Relaxed crystal structures

KLaMo2O6 (Fm-3m), relaxed in r2SCAN:
{"group": "Fm-3m", "cell": {"a": 7.944}, "sites": [["K", "4a", 0, 0, 0], ["La", "4b", 0.5, 0.5, 0.5], ["Mo", "8c", 0.25, 0.25, 0.25], ["O", "24d", 0, 0.25, 0.25]]}

SrLaCu2O6 (Fm-3m), relaxed in r2SCAN:
{"group": "Fm-3m", "cell": {"a": 7.65}, "sites": [["Sr", "4a", 0, 0, 0], ["La", "4b", 0.5, 0.5, 0.5], ["Cu", "8c", 0.25, 0.25, 0.25], ["O", "24d", 0, 0.25, 0.25]]}

BaLaNb2O6 (Fm-3m), relaxed in r2SCAN:
{"group": "Fm-3m", "cell": {"a": 8.155}, "sites": [["Ba", "4a", 0, 0, 0], ["La", "4b", 0.5, 0.5, 0.5], ["Nb", "8c", 0.25, 0.25, 0.25], ["O", "24d", 0, 0.25, 0.25]]}

LaW2O6 (P4/mmm), relaxed in r2SCAN:
{"group": "P4/mmm", "cell": {"a": 3.925, "c": 7.819}, "sites": [["La", "1a", 0, 0, 0], ["W", "2h", 0.5, 0.5, 0.2622], ["O", "1c", 0.5, 0.5, 0], ["O", "1d", 0.5, 0.5, 0.5], ["O", "4i", 0, 0.5, 0.2353]]}

NaLaW2O6 (Fm-3m), relaxed in r2SCAN:
{"group": "Fm-3m", "cell": {"a": 7.89}, "sites": [["Na", "4a", 0, 0, 0], ["La", "4b", 0.5, 0.5, 0.5], ["W", "8c", 0.25, 0.25, 0.25], ["O", "24d", 0, 0.25, 0.25]]}
